Relaxed structures: Fm-3m PbTe(100) on Fm-3m NaF(100)

1 cell of PbTe(100) on 2 of NaF(100), with [01-1] along [001]; the film is strained by −1.2% and −1.2% in the plane and +0.3% along its normal. The learned potential PET-MAD placed the film on the substrate, for up to three pairs of terminations. DFT then relaxed up to 6 Å on each side of the interface, with the rest of the substrate held and the rest of the film rigid, and the same atoms of each slab alone.

The interface (16 F, 16 Na, 7 Pb and 7 Te atoms), relaxed in r2SCAN+rVV10:
46
Lattice="3.2144 3.2144 0 -3.2144 3.2144 0 0 0 51.84" pbc="T T F"
F -3.212 3.213 6.591
F 0.002 3.213 6.591
Na -1.607 4.819 6.627
Na 1.608 4.819 6.627
F -1.6 1.611 8.907
Na -3.209 3.217 8.901
Na 0.006 3.217 8.901
F -1.6 4.825 8.907
F 0 0 11.195
Na -1.607 1.607 11.195
Na 1.607 1.607 11.195
F 0 3.214 11.195
Na 0 0 13.468
F -1.607 1.607 13.468
F 1.607 1.607 13.468
Na 0 3.214 13.468
F 0 0 15.741
Na -1.607 1.607 15.741
Na 1.607 1.607 15.741
F 0 3.214 15.741
Na -0.001 0.004 18.031
F -1.607 1.612 18.015
F 1.608 1.612 18.042
Na 0 3.218 18.032
F -0.004 0.009 20.328
Na -1.61 1.616 20.278
F -0.001 3.224 20.329
Na 1.604 1.614 20.351
F -1.609 1.624 22.468
Na -0.005 0.011 22.648
Na 0 3.228 22.65
F 1.603 1.617 22.83
Te 1.577 4.784 25.733
Pb -1.632 4.796 25.845
Pb 1.575 4.782 28.895
Te -1.639 4.781 28.951
Pb -1.641 4.783 32.224
Te 1.573 4.783 32.224
Te -1.641 4.783 35.488
Pb 1.573 4.783 35.488
Pb -1.641 4.783 38.752
Te 1.573 4.783 38.752
Te -1.636 4.774 42.033
Pb 1.579 4.779 42.144
Pb 1.572 1.576 45.112
Te 1.573 4.782 45.277

The strained slab of Fm-3m PbTe(100) alone (7 Pb and 7 Te atoms), relaxed in r2SCAN+rVV10:
14
Lattice="3.2144 3.2144 0 -3.2144 3.2144 0 0 0 33.6" pbc="T T F"
Te 1.569 4.788 7.022
Pb 1.569 1.577 7.213
Pb 1.569 4.789 10.156
Te 1.568 1.575 10.272
Pb 1.567 1.576 13.535
Te 1.567 4.79 13.535
Te 1.567 1.576 16.799
Pb 1.567 4.79 16.799
Pb 1.567 1.576 20.063
Te 1.567 4.79 20.063
Te -1.642 4.782 23.344
Pb 1.573 4.786 23.455
Pb 1.566 1.583 26.423
Te 1.567 4.789 26.588
